Relaxed crystal structures

HfNb3Ga2C2 (P3m1), relaxed in r2SCAN+rVV10:
{"group": "P3m1", "cell": {"a": 3.156, "c": 13.644}, "sites": [["Hf", "1a", 0, 0, 0], ["Nb", "1a", 0, 0, 0.3224], ["Nb", "1b", "1/3", "2/3", 0.5002], ["Nb", "1b", "1/3", "2/3", 0.8155], ["Ga", "1a", 0, 0, 0.6575], ["Ga", "1b", "1/3", "2/3", 0.165], ["C", "1c", "2/3", "1/3", 0.411], ["C", "1c", "2/3", "1/3", 0.906]]}

Nb3GaC2 (P63/mmc), relaxed in r2SCAN+rVV10:
{"group": "P6_3/mmc", "cell": {"a": 3.115, "c": 18.931}, "sites": [["Nb", "2a", 0, 0, 0], ["Nb", "4f", "1/3", "2/3", 0.135], ["Ga", "2b", 0, 0, 0.25], ["C", "4f", "1/3", "2/3", 0.5696]]}

Nb2GaC (P63/mmc), relaxed in r2SCAN+rVV10:
{"group": "P6_3/mmc", "cell": {"a": 3.13, "c": 13.531}, "sites": [["Nb", "4f", "1/3", "2/3", 0.5904], ["C", "2a", 0, 0, 0], ["Ga", "2c", "1/3", "2/3", 0.25]]}

TiNb2C2 (C2/c), relaxed in r2SCAN+rVV10:
{"group": "C2/c", "cell": {"a": 5.365, "b": 9.403, "c": 5.369, "beta": 109.09}, "sites": [["Ti", "4e", 0, 0.0691, 0.25], ["Nb", "4e", 0, 0.4299, 0.25], ["Nb", "4e", 0, 0.7516, 0.25], ["C", "8f", 0.2456, 0.0826, 0.0016]]}

TiNb2C2 (R-3m), relaxed in r2SCAN+rVV10:
{"group": "R-3m", "cell": {"a": 3.118, "c": 22.193}, "sites": [["Ti", "3a", 0, 0, 0], ["Nb", "6c", 0, 0, 0.2225], ["C", "6c", 0, 0, 0.3906]]}

TaNb3C4 (Pm-3m), relaxed in r2SCAN+rVV10:
{"group": "Pm-3m", "cell": {"a": 4.469}, "sites": [["Ta", "1a", 0, 0, 0], ["Nb", "3c", 0, 0.5, 0.5], ["C", "1b", 0.5, 0.5, 0.5], ["C", "3d", 0.5, 0, 0]]}
